Relaxed structures from a DFT study of an S vacancy near the interface of amorphous Al2O3 on monolayer MoS2

They can include metastable forms and reference structures, such as a clean host or a free molecule. Learned potentials proposed many of the starting structures, and made any amorphous part.

A periodic cell (Al60H8Mo16O94S31, charge -4), relaxed in r2SCAN+rVV10:
209
Lattice="12.6898 0 0 0 10.9897 0 0 0 19.6064" pbc="T T T"
S 10.749 5.538 1.228
S 3.835 1.735 1.54
S 7.023 1.69 1.508
S 10.249 1.772 1.517
S 8.446 4.385 1.502
S 5.391 4.472 1.509
S 3.843 7.225 1.498
S 7.193 7.205 1.531
S 8.682 9.912 1.549
S 5.465 9.957 1.512
S 2.132 4.482 1.58
S 0.614 7.206 1.629
S 11.708 9.887 1.638
S 2.234 9.969 1.557
S 0.625 1.8 1.658
Mo 10.225 3.687 2.992
Mo 5.435 6.297 3.036
Mo 8.987 6.29 2.965
Mo 2.268 0.818 3.115
Mo 5.449 0.793 3.08
Mo 8.615 0.818 3.077
Mo 11.784 0.8 3.14
Mo 6.92 3.496 3.093
Mo 3.82 3.582 3.094
Mo 2.281 6.32 3.111
Mo 3.873 9.045 3.068
Mo 0.659 9.055 3.149
Mo 7.071 9.082 3.082
Mo 11.699 6.304 3.202
Mo 0.663 3.565 3.25
Mo 10.157 9.07 3.258
S 8.618 4.514 4.54
S 7.162 7.15 4.525
S 3.867 1.734 4.63
S 10.189 1.816 4.597
S 5.413 4.504 4.63
S 3.909 7.228 4.633
S 5.456 9.947 4.633
S 2.297 9.955 4.627
S 0.674 1.697 4.711
S 7.031 1.699 4.657
S 2.286 4.518 4.696
S 11.746 4.522 4.681
S 0.728 7.235 4.728
S 8.573 10.023 4.7
S 11.79 9.993 4.736
S 10.217 7.248 4.773
H 2.082 10.737 6.556
H 8.264 6.965 6.721
H 8.768 1.491 6.887
H 3.103 2.299 7.258
O 2.162 2.629 7.391
O 11.293 3.475 7.353
O 2.174 10.927 7.514
O 9.237 1.498 7.732
O 8.453 6.894 7.682
O 12.218 0.638 7.848
O 4.666 2.057 7.832
O 11.604 6.527 7.756
O 10.459 9.133 7.766
O 0.665 8.881 7.919
Al 10.982 1.939 7.966
O 6.639 4.549 8.064
O 3.864 4.827 8.059
Al 11.959 4.814 8.146
O 1.025 5.322 8.077
Al 1.197 1.337 8.245
Al 10.161 7.5 8.151
Al 11.921 9.872 8.222
Al 0.672 7.114 8.27
O 2.67 7.583 8.331
Al 5.232 3.619 8.389
Al 2.233 4.108 8.378
Al 2.405 9.374 8.449
O 4.511 9.915 8.426
Al 7.09 6.093 8.582
O 5.583 7.157 8.576
Al 5.128 0.616 8.68
Al 3.93 6.447 8.725
O 6.784 1.077 9.17
O 0.426 2.745 9.274
Al 5.473 8.748 9.348
Al 8.534 1.424 9.393
O 2.214 1.108 9.712
O 10.594 1.92 9.751
O 11.527 4.72 9.889
O 10.043 7.152 9.879
O 0.168 7.274 10.014
O 11.969 9.937 10.044
O 2.647 3.825 10.08
O 5.237 3.432 10.21
O 2.085 9.649 10.242
O 9.247 10.981 10.18
O 7.528 6.201 10.312
O 6.818 9.341 10.266
O 4.784 0.568 10.5
O 3.693 6.183 10.501
Al 1.647 2.518 10.621
Al 11.756 3.049 10.628
O 7.965 2.567 10.653
Al 11.47 6.304 10.714
Al 10.999 0.259 10.774
Al 3.057 0.15 10.929
Al 6.153 1.937 10.85
O 4.578 8.598 10.865
Al 0.494 8.816 10.892
Al 3.979 4.482 11.098
Al 8.147 10.067 11.132
Al 8.893 7.109 11.298
O 12.396 1.194 11.397
Al 3.361 7.576 11.601
Al 5.549 9.951 11.747
O 0.512 3.309 11.825
Al 6.784 5.601 11.785
O 9.119 8.794 11.844
O 6.982 0.164 12.026
O 10.532 3.437 12.038
O 2.508 1.683 12.12
Al 8.793 3.118 12.07
O 10.174 6.154 12.08
O 1.702 7.924 12.122
O 5.256 4.989 12.329
O 12.511 5.709 12.273
O 12.004 8.44 12.349
O 3.827 10.358 12.408
O 10.494 10.812 12.516
O 5.789 2.287 12.627
O 2.843 4.375 12.607
O 7.651 4.306 12.671
O 7.697 6.784 12.738
Al 0.625 1.624 12.86
Al 0.972 4.461 13.102
Al 10.906 4.879 13.072
Al 0.415 7.174 13.139
Al 10.492 9.109 13.054
O 8.734 1.806 13.215
O 6.134 9.016 13.187
O 3.965 7.155 13.261
Al 7.003 1.249 13.63
Al 3.137 2.717 13.636
O 1.29 0.053 13.681
Al 10.242 1.065 13.71
Al 5.983 3.819 13.735
Al 3.034 10.815 13.846
Al 3.405 5.591 13.977
O 11.92 1.57 14.098
O 1.408 2.87 14.141
Al 8.069 5.7 14.089
O 1.55 5.878 14.134
Al 4.843 8.386 14.178
O 12.138 4.354 14.327
O 9.587 4.754 14.298
O 4.228 3.905 14.539
O 9.396 8.626 14.478
O 3.656 1.27 14.63
O 12.091 7.16 14.682
O 6.791 2.61 14.827
O 6.509 5.254 14.777
Al 7.423 9.15 14.772
O 6.882 10.904 14.816
O 3.585 9.499 14.909
O 11.615 9.77 14.9
Al 0.193 10.949 15.056
O 9.699 0.46 15.225
Al 12.528 2.825 15.41
O 5.959 8.288 15.521
Al 12.678 5.639 15.687
O 3.699 6.022 15.704
O 8.4 6.541 15.712
Al 10.032 7.148 15.796
Al 9.824 4.348 16.045
Al 12.489 8.374 16.005
O 1.115 9.588 16.046
Al 9.986 9.826 16.033
O 0.46 1.269 16.243
O 10.734 2.829 16.249
Al 4.008 1.408 16.391
O 10.93 5.684 16.382
O 8.201 9.624 16.425
O 0.602 4.115 16.521
Al 4.187 4.431 16.46
Al 2.816 9.538 16.505
Al 6.91 2.739 16.599
Al 6.983 5.478 16.568
Al 7 0.008 16.681
Al 9.778 1.406 16.714
O 0.927 6.969 16.657
O 3.23 2.926 16.779
O 8.238 4.115 16.756
O 10.844 8.358 16.767
O 5.662 1.296 16.86
O 5.784 4.08 17.007
Al 2.642 6.652 17.012
O 8.08 1.438 17.145
O 2.921 0.19 17.175
Al 5.514 8.091 17.223
O 3.585 8.167 17.311
O 10.524 10.987 17.462
Al 1.897 3.735 17.644
O 6.218 6.622 17.627
Al 1.278 0.769 17.719
O 5.914 9.776 17.744
O 2.897 5.145 17.859
H 11.302 10.822 18.039
O 0.278 10.612 18.495
O 1.408 2.326 18.582
H 5.687 10.064 18.647
H 0.229 10.372 19.432
H 1.083 2.263 19.544

A periodic cell (Al60H8Mo16O94S31, charge -3, net moment 1 μB), relaxed in r2SCAN+rVV10:
209
Lattice="12.6898 0 0 0 10.9897 0 0 0 19.6064" pbc="T T T"
S 3.863 1.693 1.507
S 7.059 1.687 1.524
S 2.258 4.435 1.534
S 5.486 4.453 1.516
S 0.612 7.167 1.549
S 3.889 7.191 1.508
S 2.258 9.918 1.537
S 5.462 9.936 1.525
S 8.63 9.862 1.547
S 0.631 1.661 1.621
S 10.211 1.666 1.571
S 8.694 4.496 1.556
S 11.762 4.501 1.562
S 7.144 7.216 1.563
S 11.68 9.8 1.635
Mo 11.762 0.715 3.141
Mo 2.286 0.772 3.085
Mo 5.447 0.783 3.073
Mo 8.613 0.751 3.108
Mo 0.684 3.524 3.117
Mo 3.878 3.529 3.063
Mo 7.059 3.529 3.084
Mo 10.233 3.514 3.123
Mo 2.289 6.277 3.077
Mo 5.479 6.276 3.077
Mo 0.686 8.972 3.113
Mo 3.872 9.019 3.073
Mo 7.032 9.06 3.122
Mo 8.67 6.276 3.166
Mo 11.815 6.255 3.2
Mo 10.079 8.982 3.228
S 3.869 1.704 4.618
S 7.03 1.704 4.644
S 5.464 4.442 4.62
S 2.302 4.45 4.628
S 3.886 7.181 4.627
S 2.281 9.915 4.613
S 0.685 1.666 4.659
S 10.204 1.671 4.668
S 8.633 4.412 4.684
S 11.821 4.429 4.672
S 0.739 7.17 4.688
S 7.034 7.196 4.677
S 10.22 7.157 4.731
S 11.783 9.878 4.699
S 5.422 9.959 4.652
S 8.567 9.963 4.731
H 2.044 10.732 6.56
H 8.284 6.969 6.744
H 8.764 1.534 6.909
H 3.121 2.305 7.287
O 11.288 3.494 7.343
O 2.17 2.636 7.382
O 2.174 10.935 7.507
O 9.244 1.524 7.745
O 11.611 6.533 7.75
O 8.472 6.893 7.701
O 10.472 9.136 7.748
O 12.223 0.651 7.832
O 4.664 2.065 7.818
O 0.673 8.887 7.905
Al 10.994 1.96 7.984
O 6.635 4.562 8.047
O 3.861 4.832 8.052
O 1.03 5.33 8.067
Al 1.201 1.348 8.246
Al 11.964 4.822 8.157
Al 10.177 7.511 8.169
Al 11.929 9.881 8.221
Al 0.681 7.123 8.28
O 2.676 7.589 8.323
Al 5.233 3.627 8.391
Al 2.23 4.11 8.385
O 4.507 9.923 8.419
Al 2.415 9.383 8.452
Al 7.092 6.097 8.592
O 5.586 7.163 8.572
Al 5.126 0.626 8.682
Al 3.933 6.451 8.729
O 6.783 1.092 9.161
O 0.429 2.761 9.263
Al 5.474 8.756 9.345
Al 8.532 1.434 9.4
O 2.219 1.118 9.705
O 10.606 1.932 9.759
O 11.531 4.732 9.895
O 10.055 7.167 9.891
O 0.174 7.285 10.014
O 11.975 9.947 10.038
O 2.651 3.828 10.082
O 9.253 0.003 10.178
O 5.24 3.44 10.206
O 2.087 9.66 10.238
O 7.534 6.207 10.316
O 6.82 9.354 10.257
O 4.784 0.579 10.495
O 3.693 6.189 10.5
Al 1.645 2.522 10.622
Al 11.759 3.064 10.639
O 7.965 2.578 10.655
Al 11.478 6.316 10.727
Al 11.008 0.27 10.775
Al 3.058 0.161 10.93
Al 6.155 1.944 10.855
O 4.579 8.606 10.859
Al 0.499 8.827 10.895
Al 3.982 4.489 11.1
Al 8.148 10.078 11.127
Al 8.897 7.119 11.305
O 12.414 1.201 11.39
Al 3.365 7.584 11.6
Al 5.551 9.96 11.742
O 0.515 3.32 11.823
Al 6.787 5.612 11.791
O 9.118 8.806 11.844
O 6.98 0.179 12.016
O 10.535 3.445 12.041
O 2.511 1.689 12.116
Al 8.795 3.128 12.073
O 10.177 6.164 12.087
O 1.706 7.936 12.122
O 5.259 4.997 12.329
O 12.516 5.72 12.273
O 12.006 8.446 12.345
O 3.831 10.365 12.403
O 10.506 10.821 12.513
O 5.788 2.298 12.629
O 2.848 4.382 12.608
O 7.653 4.316 12.675
O 7.701 6.795 12.742
Al 0.633 1.629 12.861
Al 10.493 9.117 13.047
Al 0.978 4.47 13.102
Al 10.909 4.887 13.075
Al 0.42 7.184 13.14
O 8.737 1.812 13.213
O 6.141 9.027 13.179
O 3.97 7.163 13.258
Al 7.005 1.258 13.627
Al 3.144 2.724 13.633
O 1.297 0.059 13.682
Al 10.246 1.073 13.707
Al 5.991 3.828 13.735
Al 3.041 10.819 13.844
Al 3.411 5.6 13.973
O 11.927 1.576 14.095
O 1.414 2.876 14.139
Al 8.074 5.709 14.092
O 1.555 5.888 14.135
Al 4.852 8.393 14.169
O 12.143 4.363 14.324
O 9.591 4.76 14.3
O 4.236 3.912 14.538
O 9.405 8.634 14.476
O 3.664 1.276 14.626
O 12.091 7.169 14.682
O 6.797 2.618 14.827
O 6.515 5.262 14.783
Al 7.432 9.155 14.765
O 6.888 10.91 14.81
O 3.594 9.503 14.906
O 11.624 9.777 14.905
Al 0.198 10.96 15.053
O 9.706 0.464 15.221
Al 12.53 2.834 15.402
O 5.971 8.284 15.509
Al 12.683 5.65 15.683
O 3.708 6.029 15.702
O 8.411 6.549 15.714
Al 10.045 7.155 15.788
Al 9.831 4.357 16.044
Al 12.494 8.386 16.003
Al 9.992 9.831 16.031
O 1.121 9.603 16.059
O 0.465 1.28 16.241
O 10.741 2.837 16.247
Al 4.022 1.415 16.382
Al 4.205 4.437 16.443
O 10.939 5.69 16.386
O 8.206 9.632 16.422
O 0.605 4.124 16.514
Al 2.827 9.543 16.5
Al 6.92 2.751 16.597
Al 6.995 5.492 16.571
Al 7.011 0.02 16.668
Al 9.785 1.413 16.704
O 0.933 6.98 16.654
O 3.244 2.934 16.771
O 8.248 4.126 16.766
O 10.849 8.365 16.769
O 5.672 1.307 16.864
O 5.794 4.092 17.015
Al 2.647 6.659 17.003
O 8.09 1.448 17.145
O 2.937 0.197 17.176
Al 5.523 8.094 17.208
O 3.593 8.172 17.312
O 10.525 0.008 17.466
Al 1.908 3.748 17.617
O 6.238 6.638 17.64
Al 1.293 0.775 17.703
O 5.915 9.785 17.722
O 2.899 5.157 17.863
H 11.308 10.836 18.036
O 0.287 10.644 18.511
O 1.434 2.339 18.569
H 5.645 10.099 18.601
H 0.27 10.37 19.435
H 1.076 2.291 19.501

A periodic cell (Al60H8Mo16O94S31, charge -3, net moment 1 μB), relaxed in r2SCAN+rVV10:
209
Lattice="12.6898 0 0 0 10.9897 0 0 0 19.6064" pbc="T T T"
S 3.891 1.673 1.51
S 7.088 1.667 1.528
S 2.288 4.416 1.536
S 5.514 4.433 1.519
S 3.917 7.171 1.511
S 8.658 9.844 1.549
S 2.285 9.898 1.54
S 5.489 9.917 1.528
S 0.661 1.64 1.624
S 10.241 1.646 1.575
S 8.723 4.475 1.558
S 11.792 4.482 1.565
S 0.641 7.147 1.552
S 7.172 7.196 1.565
S 11.711 9.78 1.639
Mo 8.642 0.732 3.112
Mo 11.791 0.696 3.144
Mo 2.315 0.751 3.088
Mo 5.475 0.763 3.077
Mo 0.714 3.504 3.119
Mo 3.906 3.509 3.066
Mo 7.087 3.51 3.087
Mo 10.262 3.494 3.126
Mo 2.317 6.257 3.08
Mo 5.507 6.256 3.08
Mo 0.716 8.952 3.117
Mo 3.9 9 3.076
Mo 7.061 9.041 3.123
Mo 11.844 6.236 3.203
Mo 8.699 6.255 3.167
Mo 10.107 8.963 3.229
S 3.897 1.684 4.622
S 7.059 1.685 4.647
S 2.33 4.431 4.63
S 5.493 4.422 4.622
S 3.915 7.162 4.63
S 2.311 9.894 4.619
S 0.714 1.647 4.661
S 10.233 1.651 4.673
S 8.662 4.393 4.687
S 11.851 4.409 4.675
S 10.247 7.138 4.733
S 0.767 7.151 4.692
S 7.063 7.177 4.678
S 5.451 9.939 4.655
S 8.596 9.943 4.733
S 11.811 9.858 4.702
H 2.024 10.751 6.558
H 8.258 6.986 6.743
H 8.731 1.55 6.907
H 3.1 2.32 7.288
O 11.261 3.511 7.342
O 2.15 2.651 7.381
O 2.151 10.951 7.504
O 9.217 1.539 7.74
O 11.591 6.548 7.749
O 8.451 6.909 7.699
O 10.452 9.151 7.743
O 12.199 0.667 7.828
O 4.643 2.082 7.817
O 0.652 8.902 7.902
Al 10.967 1.975 7.977
O 6.616 4.578 8.046
O 3.841 4.848 8.049
O 1.01 5.344 8.065
Al 1.177 1.365 8.244
Al 11.943 4.836 8.156
Al 10.156 7.526 8.167
Al 11.908 9.896 8.217
Al 0.66 7.137 8.277
O 2.655 7.605 8.32
Al 5.213 3.643 8.389
Al 2.211 4.127 8.382
Al 2.393 9.398 8.448
O 4.486 9.94 8.415
Al 7.072 6.113 8.591
O 5.566 7.18 8.569
Al 5.105 0.643 8.68
Al 3.913 6.468 8.726
O 6.761 1.109 9.16
O 0.406 2.777 9.26
Al 5.452 8.772 9.341
Al 8.511 1.451 9.398
O 2.195 1.134 9.703
O 10.582 1.947 9.753
O 11.509 4.747 9.893
O 10.034 7.184 9.889
O 0.153 7.3 10.011
O 11.953 9.964 10.034
O 2.63 3.845 10.078
O 9.23 0.018 10.175
O 5.218 3.456 10.204
O 2.065 9.675 10.235
O 7.512 6.224 10.315
O 6.797 9.371 10.254
O 4.761 0.595 10.492
O 3.672 6.205 10.497
Al 1.623 2.539 10.618
Al 11.736 3.078 10.636
O 7.943 2.595 10.653
Al 11.456 6.332 10.724
Al 10.984 0.285 10.771
Al 3.035 0.177 10.927
Al 6.133 1.96 10.852
O 4.557 8.622 10.855
Al 0.477 8.843 10.892
Al 3.96 4.505 11.098
Al 8.126 10.094 11.125
Al 8.875 7.135 11.303
O 12.388 1.219 11.387
Al 3.342 7.601 11.597
Al 5.528 9.977 11.739
O 0.493 3.336 11.82
Al 6.764 5.63 11.789
O 9.096 8.823 11.841
O 6.958 0.196 12.012
O 10.512 3.46 12.039
O 2.488 1.706 12.113
Al 8.772 3.145 12.07
O 10.155 6.18 12.085
O 1.683 7.953 12.119
O 5.237 5.014 12.327
O 12.494 5.736 12.27
O 11.983 8.463 12.342
O 3.808 10.381 12.4
O 10.482 10.837 12.509
O 5.765 2.314 12.627
O 2.825 4.399 12.605
O 7.63 4.333 12.673
O 7.679 6.812 12.741
Al 0.61 1.646 12.857
Al 10.472 9.133 13.046
Al 0.955 4.487 13.099
Al 10.886 4.903 13.072
Al 0.397 7.201 13.136
O 8.714 1.828 13.21
O 6.119 9.044 13.175
O 3.947 7.179 13.255
Al 6.982 1.275 13.624
Al 3.122 2.741 13.63
O 1.274 0.075 13.678
Al 10.223 1.089 13.703
Al 5.968 3.845 13.733
Al 3.017 10.836 13.841
Al 3.388 5.617 13.97
O 11.904 1.592 14.092
O 1.391 2.893 14.136
Al 8.051 5.726 14.09
O 1.532 5.904 14.132
Al 4.829 8.411 14.166
O 12.12 4.379 14.321
O 9.569 4.777 14.297
O 4.213 3.929 14.536
O 9.382 8.65 14.473
O 3.64 1.293 14.623
O 12.068 7.185 14.679
O 6.774 2.635 14.825
O 6.492 5.279 14.78
Al 7.409 9.172 14.761
O 6.865 10.927 14.807
O 3.571 9.521 14.903
O 11.601 9.793 14.9
Al 0.175 10.976 15.049
O 9.684 0.48 15.217
Al 12.508 2.851 15.399
O 5.947 8.3 15.506
Al 12.66 5.666 15.679
O 3.685 6.045 15.699
O 8.388 6.565 15.712
Al 10.022 7.171 15.785
Al 9.808 4.374 16.042
Al 12.472 8.403 16
Al 9.969 9.848 16.027
O 1.098 9.62 16.055
O 0.442 1.297 16.238
O 10.718 2.853 16.244
Al 3.998 1.431 16.38
Al 4.182 4.453 16.44
O 10.916 5.707 16.383
O 8.184 9.648 16.419
O 0.582 4.141 16.51
Al 2.803 9.56 16.497
Al 6.897 2.768 16.594
Al 6.972 5.508 16.569
Al 6.987 0.036 16.664
Al 9.762 1.429 16.701
O 0.91 6.996 16.651
O 3.221 2.951 16.769
O 8.225 4.142 16.763
O 10.827 8.382 16.766
O 5.649 1.323 16.861
O 5.771 4.109 17.013
Al 2.624 6.676 17
O 8.067 1.464 17.141
O 2.913 0.214 17.173
Al 5.499 8.111 17.204
O 3.57 8.189 17.309
O 10.502 0.024 17.462
Al 1.885 3.765 17.614
O 6.215 6.654 17.637
Al 1.269 0.791 17.7
O 5.892 9.801 17.719
O 2.875 5.174 17.86
H 11.286 10.852 18.031
O 0.267 10.657 18.508
O 1.407 2.357 18.565
H 5.63 10.111 18.601
H 0.238 10.384 19.433
H 1.071 2.304 19.504

A periodic cell (Al60H8Mo16O94S31, charge -2), relaxed in r2SCAN+rVV10:
209
Lattice="12.6898 0 0 0 10.9897 0 0 0 19.6064" pbc="T T T"
S 3.671 1.697 1.5
S 6.862 1.674 1.515
S 9.995 1.69 1.533
S 5.262 4.446 1.518
S 2.042 4.46 1.507
S 3.683 7.193 1.501
S 0.432 7.256 1.485
S 2.091 9.943 1.533
S 5.294 9.914 1.525
S 11.567 9.851 1.544
S 0.432 1.718 1.586
S 8.435 4.515 1.562
S 11.519 4.577 1.555
S 6.933 7.158 1.577
S 8.496 9.819 1.578
Mo 2.064 6.301 3.049
Mo 8.431 0.743 3.087
Mo 2.081 0.802 3.066
Mo 5.257 0.772 3.063
Mo 11.57 0.755 3.095
Mo 3.654 3.534 3.054
Mo 6.833 3.51 3.088
Mo 9.972 3.538 3.097
Mo 0.457 3.58 3.086
Mo 5.249 6.266 3.089
Mo 11.571 6.45 3.111
Mo 0.495 9.026 3.099
Mo 3.686 9.017 3.066
Mo 6.852 8.982 3.114
Mo 8.4 6.24 3.239
Mo 10.097 8.928 3.157
S 0.475 1.724 4.627
S 3.669 1.705 4.604
S 6.834 1.667 4.634
S 10 1.688 4.631
S 5.23 4.423 4.63
S 2.065 4.474 4.605
S 11.569 4.535 4.602
S 3.65 7.185 4.622
S 2.099 9.948 4.601
S 5.256 9.939 4.635
S 8.399 4.379 4.698
S 0.505 7.191 4.658
S 6.789 7.175 4.705
S 9.99 7.169 4.731
S 8.446 9.906 4.671
S 11.598 9.938 4.685
H 2.041 10.707 6.576
H 8.363 6.951 6.764
H 8.863 1.546 6.921
H 3.177 2.304 7.299
O 11.376 3.485 7.319
O 2.221 2.633 7.375
O 2.232 10.928 7.505
O 11.656 6.53 7.745
O 8.527 6.887 7.721
O 10.535 9.129 7.737
O 12.287 0.643 7.834
O 9.331 1.533 7.762
O 4.715 2.061 7.805
O 0.727 8.884 7.899
Al 11.083 1.972 8.021
O 6.678 4.566 8.03
O 3.905 4.828 8.053
O 1.082 5.331 8.066
Al 12.017 4.821 8.159
Al 10.233 7.512 8.194
Al 11.984 9.875 8.242
Al 1.265 1.343 8.255
Al 0.736 7.122 8.296
O 2.728 7.585 8.327
Al 5.281 3.623 8.393
Al 2.274 4.104 8.396
O 4.562 9.921 8.419
Al 2.475 9.38 8.466
Al 7.138 6.09 8.607
O 5.636 7.16 8.574
Al 5.183 0.628 8.685
Al 3.983 6.445 8.74
O 6.843 1.095 9.151
O 0.483 2.757 9.262
Al 5.529 8.753 9.349
Al 8.589 1.432 9.407
O 2.286 1.118 9.704
O 10.673 1.935 9.781
O 11.584 4.731 9.895
O 10.112 7.17 9.907
O 0.225 7.285 10.02
O 12.028 9.941 10.048
O 2.702 3.822 10.088
O 9.315 0.002 10.182
O 5.294 3.435 10.204
O 2.139 9.662 10.244
O 7.588 6.2 10.326
O 6.878 9.353 10.255
O 4.843 0.58 10.494
O 3.747 6.182 10.507
Al 1.698 2.513 10.63
O 8.022 2.576 10.66
Al 11.816 3.071 10.66
Al 11.534 6.313 10.743
Al 11.07 0.269 10.79
Al 3.118 0.162 10.936
Al 6.213 1.941 10.861
O 4.633 8.602 10.861
Al 0.557 8.825 10.911
Al 4.037 4.482 11.107
Al 8.206 10.077 11.129
Al 8.951 7.117 11.321
O 12.488 1.192 11.394
Al 3.423 7.578 11.608
Al 5.611 9.957 11.744
O 0.572 3.319 11.829
Al 6.842 5.609 11.803
O 9.172 8.806 11.853
O 7.037 0.181 12.012
O 2.569 1.684 12.119
Al 8.852 3.125 12.08
O 10.592 3.445 12.052
O 10.233 6.161 12.099
O 1.764 7.932 12.127
O 5.315 4.99 12.336
O 12.574 5.716 12.279
O 12.064 8.442 12.354
O 3.893 10.364 12.403
O 10.568 10.818 12.522
O 5.845 2.295 12.634
O 2.906 4.375 12.615
O 7.71 4.312 12.686
O 7.756 6.791 12.754
Al 0.696 1.622 12.87
Al 1.036 4.467 13.11
Al 10.966 4.886 13.088
Al 0.48 7.179 13.149
Al 10.55 9.113 13.055
O 8.795 1.806 13.218
O 6.205 9.025 13.177
O 4.031 7.156 13.262
Al 7.063 1.254 13.629
Al 3.204 2.719 13.635
O 1.359 0.052 13.688
Al 10.304 1.069 13.715
Al 6.051 3.822 13.742
Al 3.102 10.812 13.845
Al 3.471 5.594 13.978
O 11.986 1.57 14.101
O 1.474 2.871 14.145
Al 8.131 5.705 14.103
O 1.615 5.885 14.141
Al 4.919 8.387 14.166
O 12.202 4.361 14.333
O 9.649 4.757 14.312
O 4.296 3.905 14.546
O 9.464 8.629 14.484
O 3.725 1.27 14.627
O 12.149 7.164 14.692
O 6.855 2.611 14.836
O 6.574 5.255 14.796
Al 7.497 9.147 14.765
O 6.951 10.903 14.811
O 3.661 9.496 14.905
O 11.684 9.771 14.917
Al 0.257 10.956 15.055
O 9.767 0.458 15.23
Al 12.588 2.832 15.405
O 6.038 8.265 15.504
Al 0.051 5.647 15.692
O 3.767 6.018 15.711
O 8.47 6.544 15.726
Al 10.105 7.15 15.798
Al 12.554 8.384 16.008
Al 10.05 9.825 16.04
Al 9.892 4.354 16.054
O 1.184 9.601 16.069
O 0.527 1.279 16.243
O 10.803 2.833 16.258
Al 4.09 1.41 16.377
Al 4.274 4.425 16.438
O 10.999 5.686 16.4
O 8.264 9.626 16.431
O 0.663 4.119 16.523
Al 2.892 9.533 16.494
Al 6.984 2.749 16.604
Al 7.058 5.49 16.582
Al 7.075 0.017 16.663
Al 9.845 1.409 16.71
O 0.993 6.976 16.665
O 3.308 2.926 16.779
O 8.31 4.122 16.781
O 10.91 8.361 16.781
O 5.735 1.301 16.876
O 5.857 4.088 17.031
Al 2.708 6.65 17.008
O 3.013 0.186 17.181
O 8.151 1.444 17.155
Al 5.585 8.086 17.199
O 3.656 8.166 17.318
O 10.578 0.005 17.485
Al 1.972 3.745 17.611
Al 1.373 0.773 17.686
O 6.304 6.638 17.658
O 5.971 9.782 17.711
O 2.955 5.153 17.882
H 11.364 10.836 18.049
H 5.584 10.152 18.516
O 0.347 10.675 18.518
O 1.515 2.331 18.578
H 1.033 2.31 19.442
H 0.463 10.293 19.392
